Relaxed structures: I-42d AgAlS2(101) on I4/mmm Ba2ZnN2(001)

2 cells of AgAlS2(101) on 4 of Ba2ZnN2(001), with [010] along [1-10]; the film is strained by +2.7% and −0.3% in the plane and −1.5% along its normal. The learned potential PET-MAD placed the film on the substrate, for up to three pairs of terminations. DFT then relaxed up to 6 Å on each side of the interface, with the rest of the substrate held and the rest of the film rigid, and the same atoms of each slab alone.

The interface (16 Ag, 16 Al, 32 Ba, 32 N, 32 S and 16 Zn atoms), relaxed in r2SCAN+rVV10:
144
Lattice="4.1458 4.1458 0 -8.2916 8.2916 0 0 0 57.6" pbc="T T F"
Ba -4.135 4.144 6.696
Ba 0.011 4.144 6.696
Ba -8.281 8.29 6.696
Ba -4.135 8.29 6.696
N -2.063 2.071 7.083
N -6.208 6.216 7.083
N -2.063 6.216 7.083
N -6.208 10.362 7.083
Zn -2.07 2.073 8.889
Zn -6.216 6.219 8.889
Zn -2.07 6.219 8.889
Zn -6.216 10.364 8.889
N -2.077 2.079 10.706
N 2.069 2.079 10.706
N -6.223 6.224 10.706
N -2.077 6.224 10.706
Ba -0.003 4.145 10.847
Ba 4.143 4.145 10.847
Ba -4.149 8.291 10.847
Ba -0.003 8.291 10.847
Ba -2.073 2.073 13.281
Ba 2.073 2.073 13.281
Ba -6.219 6.219 13.281
Ba -2.073 6.219 13.281
N 0 0 13.463
N -4.146 4.146 13.463
N 0 4.146 13.463
N -4.146 8.291 13.463
Zn 0 0 15.287
Zn -4.146 4.146 15.287
Zn 0 4.146 15.287
Zn -4.146 8.291 15.287
N 0 0 17.111
N -4.146 4.146 17.111
N 0 4.146 17.111
N -4.146 8.291 17.111
Ba -2.073 2.073 17.293
Ba 2.073 2.073 17.293
Ba -6.219 6.219 17.293
Ba -2.073 6.219 17.293
Ba 0 0 19.738
Ba -4.146 4.146 19.738
Ba 0 4.146 19.738
Ba -4.146 8.292 19.738
N -2.073 2.073 19.92
N 2.073 2.073 19.92
N -6.219 6.219 19.92
N -2.073 6.219 19.92
Zn -2.073 2.073 21.744
Zn 2.073 2.073 21.744
Zn -6.219 6.219 21.744
Zn -2.073 6.219 21.744
N -2.073 2.073 23.568
N 2.073 2.073 23.568
N -6.219 6.219 23.568
N -2.073 6.219 23.568
Ba 0 0 23.75
Ba -4.146 4.146 23.75
Ba 0 4.146 23.75
Ba -4.146 8.291 23.75
Ba -2.057 2.074 26.248
N -0.19 4.185 26.236
Ba -6.197 6.214 26.218
N -4.17 8.322 26.238
Ba -6.193 10.37 26.221
N 4.119 4.123 26.288
Ba -2.058 6.195 26.336
N -4.132 4.142 26.946
Zn 0.128 4.114 28.03
Zn -4.069 8.289 28.047
Zn -8.141 8.269 28.09
Zn 0.072 8.217 28.746
N 0.766 3.965 29.673
N -3.92 8.168 29.817
N -7.873 8.324 29.866
Ba -6.119 6.404 30.317
Ba -1.645 1.662 30.37
Ba -5.989 10.277 30.357
Ba -2.124 6.453 30.577
N -0.051 8.208 30.625
Al -3.785 4.127 32.363
S -1.546 3.896 32.529
S -3.752 9.931 32.825
S -4.308 6.254 33.224
S 1.943 4.159 33.355
Al -0.179 4.676 34.05
Al -5.463 10.531 34.042
Al -6.294 6.581 34.167
S -0.38 6.923 34.168
S -6.754 8.8 34.606
Ag -2.766 6.998 35.126
Ag -0.917 1.164 35.253
S -0.664 3.566 35.965
S -2.655 9.532 36.011
Ag -3.273 3.417 36.319
Ag -5.185 9.701 36.521
S 2.788 3.83 37.36
S -3.429 5.883 37.356
Al 0.576 3.986 37.792
Al -5.642 6.059 37.792
S 0.13 6.115 38.393
S -6.089 8.188 38.393
Al 0.075 0.342 39.003
Al -1.998 6.561 39.003
S -0.079 2.56 39.416
S -2.151 8.779 39.416
Ag -2.485 2.909 40.223
Ag -4.558 9.128 40.223
S -2.534 5.394 40.854
S -4.607 11.613 40.854
Ag 1.199 3.381 41.481
Ag -5.02 5.454 41.481
S 0.842 5.785 42.295
S -5.377 7.857 42.295
Al -1.378 5.941 42.708
Al -7.597 8.013 42.708
S 0.248 1.851 43.31
S -1.825 8.069 43.31
Al -1.879 2.296 43.919
Al -3.952 8.515 43.919
S -2.033 4.515 44.332
S -4.106 10.733 44.332
Ag 1.779 2.791 45.139
Ag -4.44 4.863 45.139
S 1.73 5.275 45.77
S -4.488 7.348 45.77
Ag -0.759 5.271 46.427
Ag -6.977 7.344 46.427
S 1.002 1.482 47.2
S -1.071 7.701 47.2
Al -1.217 1.628 47.608
Al -3.29 7.846 47.608
S -1.692 3.744 48.264
S -3.765 9.962 48.264
Al -3.839 4.121 48.948
Al -5.912 10.34 48.948
S 2.122 4.324 49.17
S -4.097 6.397 49.17
Ag -0.214 5.214 49.651
Ag -6.433 7.287 49.651
Ag -0.158 0.821 50.472
Ag -2.231 7.039 50.472
S 0.048 7.349 50.94
S -6.171 9.421 50.94

The strained slab of I-42d AgAlS2(101) alone (16 Ag, 16 Al and 32 S atoms), relaxed in r2SCAN+rVV10:
64
Lattice="4.1458 4.1458 0 -8.2916 8.2916 0 0 0 32" pbc="T T F"
S -1.506 3.87 6.774
S -3.579 10.089 6.774
S 2.044 4.227 7.595
S -4.174 6.3 7.595
Al -3.385 4.255 7.763
Al -5.458 10.474 7.763
Al -0.061 4.55 8.305
Al -6.28 6.623 8.305
S -0.363 6.797 8.787
S -6.582 8.87 8.787
Ag -0.748 0.993 9.543
Ag -2.821 7.212 9.543
S -0.593 3.452 10.224
S -2.665 9.671 10.224
Ag -3.105 3.445 10.768
Ag -5.178 9.664 10.768
S 2.79 3.796 11.654
S -3.429 5.869 11.654
Al 0.574 3.968 12.072
Al -5.645 6.04 12.072
S 0.127 6.096 12.674
S -6.092 8.169 12.674
Al 0.072 0.323 13.283
Al -2.001 6.542 13.283
S -0.082 2.542 13.696
S -2.154 8.761 13.696
Ag -2.488 2.891 14.503
Ag -4.561 9.109 14.503
S -2.537 5.375 15.134
S -4.61 11.594 15.134
Ag 1.196 3.363 15.761
Ag -5.023 5.436 15.761
S 0.839 5.766 16.575
S -5.38 7.839 16.575
Al -1.381 5.922 16.988
Al -7.6 7.995 16.988
S 0.245 1.832 17.59
S -1.828 8.051 17.59
Al -1.882 2.278 18.199
Al -3.955 8.496 18.199
S -2.036 4.496 18.613
S -4.109 10.715 18.613
Ag 1.776 2.772 19.419
Ag -4.442 4.845 19.419
S 1.727 5.257 20.05
S -4.491 7.33 20.05
Ag -0.761 5.253 20.708
Ag -6.98 7.325 20.708
S 0.999 1.464 21.48
S -1.074 7.683 21.48
Al -1.22 1.609 21.889
Al -3.293 7.828 21.889
S -1.695 3.725 22.544
S -3.768 9.944 22.544
Al -3.842 4.102 23.228
Al -5.915 10.321 23.228
S 2.119 4.305 23.451
S -4.1 6.378 23.451
Ag -0.217 5.195 23.931
Ag -6.436 7.268 23.931
Ag -0.161 0.802 24.752
Ag -2.234 7.021 24.752
S 0.045 7.33 25.22
S -6.174 9.403 25.22

The interface (16 Ag, 16 Al, 32 Ba, 32 N, 32 S and 16 Zn atoms), relaxed in r2SCAN+rVV10:
144
Lattice="4.1458 4.1458 0 -8.2916 8.2916 0 0 0 57.6" pbc="T T F"
Ba -4.135 4.144 6.668
Ba 0.011 4.144 6.668
Ba -8.281 8.29 6.668
Ba -4.135 8.29 6.668
N -2.063 2.071 7.055
N -6.208 6.216 7.055
N -2.063 6.216 7.055
N -6.208 10.362 7.055
Zn -2.07 2.073 8.861
Zn -6.216 6.219 8.861
Zn -2.07 6.219 8.861
Zn -6.216 10.364 8.861
N -2.077 2.079 10.678
N 2.069 2.079 10.678
N -6.223 6.224 10.678
N -2.077 6.224 10.678
Ba -0.003 4.145 10.819
Ba 4.143 4.145 10.819
Ba -4.149 8.291 10.819
Ba -0.003 8.291 10.819
Ba -2.073 2.073 13.252
Ba 2.073 2.073 13.252
Ba -6.219 6.219 13.252
Ba -2.073 6.219 13.252
N 0 0 13.434
N -4.146 4.146 13.434
N 0 4.146 13.434
N -4.146 8.291 13.434
Zn 0 0 15.258
Zn -4.146 4.146 15.258
Zn 0 4.146 15.258
Zn -4.146 8.291 15.258
N 0 0 17.083
N -4.146 4.146 17.083
N 0 4.146 17.083
N -4.146 8.291 17.083
Ba -2.073 2.073 17.264
Ba 2.073 2.073 17.264
Ba -6.219 6.219 17.264
Ba -2.073 6.219 17.264
Ba 0 0 19.71
Ba -4.146 4.146 19.71
Ba 0 4.146 19.71
Ba -4.146 8.292 19.71
N -2.073 2.073 19.891
N 2.073 2.073 19.891
N -6.219 6.219 19.891
N -2.073 6.219 19.891
Zn -2.073 2.073 21.715
Zn 2.073 2.073 21.715
Zn -6.219 6.219 21.715
Zn -2.073 6.219 21.715
N -2.073 2.073 23.54
N 2.073 2.073 23.54
N -6.219 6.219 23.54
N -2.073 6.219 23.54
Ba 0 0 23.721
Ba -4.146 4.146 23.721
Ba 0 4.146 23.721
Ba -4.146 8.291 23.721
Ba -6.225 6.244 26.149
Ba -2.049 2.072 26.185
N -0.094 4.037 26.209
Ba -2.07 6.233 26.177
Ba -6.199 10.382 26.222
N -0.044 8.23 26.315
N -4.207 8.289 26.369
N -4.134 12.365 26.462
Zn 0.026 4.271 27.987
Zn -3.951 4.098 28.105
Zn -4.072 8.336 28.171
Zn 0.002 0.235 28.252
N 0.271 4.656 29.708
N -3.744 4.323 29.892
N -3.597 8.125 29.904
N -0.116 0.913 29.951
Ba -5.692 5.954 30.072
Ba -1.801 6.144 30.45
Ba 1.601 2.828 30.662
Ba -2.242 2.341 30.767
Ag -7.7 8.05 31.474
Ag -4.076 8.443 31.932
S -0.59 4.434 32.819
S -2.714 10.537 32.954
Ag -2.753 4.725 33.98
Ag -4.952 11.002 33.971
S 2.607 5.106 34.191
S -3.617 7.134 34.21
Al 0.386 5.069 34.664
Al -5.814 7.161 34.745
S -0.093 7.261 35.163
S -6.326 9.329 35.19
Al -0.143 1.552 35.859
Al -2.178 7.765 35.864
S -0.238 3.739 36.388
S -2.33 9.946 36.412
Ag -2.733 4.067 37.01
Ag -4.828 10.301 37.023
S 3.593 4.484 37.722
S -2.625 6.557 37.722
Ag 1.108 4.544 38.35
Ag -5.111 6.617 38.35
S 0.75 6.947 39.164
S -5.468 9.02 39.164
Al 0.604 0.885 39.577
Al -1.469 7.103 39.577
S 0.157 3.014 40.178
S -1.916 9.232 40.178
Al -1.97 3.459 40.788
Al -4.043 9.678 40.788
S -2.124 5.678 41.201
S -4.197 11.896 41.201
Ag 1.688 3.953 42.008
Ag -4.531 6.026 42.008
S 1.639 6.438 42.639
S -4.58 8.511 42.639
Ag -0.847 6.498 43.266
Ag -7.065 8.571 43.266
S 0.869 2.683 44.08
S -1.204 8.902 44.08
Al -1.351 2.839 44.493
Al -3.423 9.058 44.493
S -1.797 4.968 45.094
S -3.87 11.187 45.094
Al 2.294 3.34 45.704
Al -3.925 5.413 45.704
S 2.14 5.559 46.117
S -4.078 7.632 46.117
Ag -0.273 5.891 46.993
Ag -6.492 7.964 46.993
S 1.773 2.176 47.55
S -0.3 8.394 47.55
Ag -0.692 2.044 48.228
Ag -2.765 8.262 48.228
S -1.093 4.486 48.975
S -3.166 10.704 48.975
Al -3.338 4.781 49.466
Al -5.411 10.999 49.466
Al 0.524 5.612 49.98
Al -5.695 7.685 49.98
S 2.56 4.812 50.171
S -3.658 6.885 50.171
S 0.122 7.479 50.989
S -6.096 9.551 50.989

The strained slab of I-42d AgAlS2(101) alone (16 Ag, 16 Al and 32 S atoms), relaxed in r2SCAN+rVV10:
64
Lattice="4.1458 4.1458 0 -8.2916 8.2916 0 0 0 32" pbc="T T F"
S -0.604 4.895 6.788
S -6.822 6.967 6.788
Ag -0.946 2.608 7.203
Ag -3.018 8.827 7.203
Ag -2.76 4.616 8.058
Ag -4.832 10.835 8.057
S 2.607 4.896 8.54
S -3.611 6.969 8.54
Al 0.332 5.144 8.771
Al -5.886 7.216 8.771
S -0.056 7.287 9.457
S -6.274 9.36 9.456
Al -0.095 1.546 10.111
Al -2.168 7.765 10.111
S -0.233 3.764 10.512
S -2.306 9.983 10.511
Ag -2.668 4.082 11.284
Ag -4.741 10.3 11.283
S 3.55 4.498 11.952
S -2.668 6.571 11.952
Ag 1.065 4.559 12.579
Ag -5.154 6.632 12.579
S 0.707 6.962 13.393
S -5.511 9.035 13.393
Al 0.561 0.899 13.806
Al -1.512 7.118 13.806
S 0.114 3.028 14.408
S -1.959 9.247 14.408
Al -2.013 3.474 15.017
Al -4.086 9.692 15.017
S -2.167 5.692 15.43
S -4.24 11.911 15.43
Ag 1.645 3.968 16.237
Ag -4.574 6.041 16.237
S 1.596 6.453 16.868
S -4.623 8.526 16.868
Ag -0.89 6.513 17.495
Ag -7.109 8.586 17.495
S 0.826 2.698 18.309
S -1.247 8.916 18.309
Al -1.394 2.854 18.722
Al -3.466 9.072 18.722
S -1.84 4.983 19.324
S -3.913 11.201 19.324
Al 2.251 3.355 19.933
Al -3.968 5.428 19.933
S 2.097 5.574 20.346
S -4.122 7.647 20.346
Ag -0.316 5.906 21.222
Ag -6.535 7.979 21.222
S 1.73 2.191 21.779
S -0.343 8.409 21.779
Ag -0.735 2.058 22.457
Ag -2.808 8.277 22.457
S -1.137 4.501 23.204
S -3.209 10.719 23.204
Al -3.382 4.796 23.695
Al -5.454 11.014 23.695
Al 0.481 5.627 24.209
Al -5.738 7.7 24.209
S 2.517 4.827 24.4
S -3.701 6.9 24.4
S 0.079 7.493 25.218
S -6.14 9.566 25.218
